Relaxed crystal structures

SbS2 (Fd-3m), relaxed in r2SCAN+rVV10:
{"group": "Fd-3m", "origin": 2, "cell": {"a": 10.41}, "sites": [["Sb", "16d", 0.5, 0.5, 0.5], ["S", "32e", 0.2467, 0.2467, 0.2467]]}

SbI2 (Fd-3m), relaxed in r2SCAN+rVV10:
{"group": "Fd-3m", "origin": 2, "cell": {"a": 13.334}, "sites": [["Sb", "16d", 0.5, 0.5, 0.5], ["I", "32e", 0.2649, 0.2649, 0.2649]]}

SnI2 (Fd-3m), no spin, relaxed in r2SCAN+rVV10:
{"group": "Fd-3m", "origin": 2, "cell": {"a": 12.544}, "sites": [["Sn", "16d", 0.5, 0.5, 0.5], ["I", "32e", 0.2463, 0.2463, 0.2463]]}

SbO2 (Fd-3m), relaxed in r2SCAN+rVV10:
{"group": "Fd-3m", "origin": 2, "cell": {"a": 9.397}, "sites": [["Sb", "16d", 0.5, 0.5, 0.5], ["O", "32e", 0.2722, 0.2722, 0.2722]]}

SbO2 (Pbcn), relaxed in r2SCAN+rVV10:
{"group": "Pbcn", "cell": {"a": 5.142, "b": 5.712, "c": 5.425}, "sites": [["Sb", "4c", 0, 0.1694, 0.25], ["O", "8d", 0.29, 0.3926, 0.4211]]}

SbO2 (R32), relaxed in r2SCAN+rVV10:
{"group": "R32", "cell": {"a": 7.409, "c": 18.391}, "sites": [["Sb", "3a", 0, 0, 0], ["Sb", "9e", 0.4933, 0, 0.5], ["Sb", "9d", 0.4687, 0, 0], ["O", "6c", 0, 0, 0.3552], ["O", "18f", 0.9085, 0.1657, 0.06], ["O", "18f", 0.1212, 0.8674, 0.1934]]}
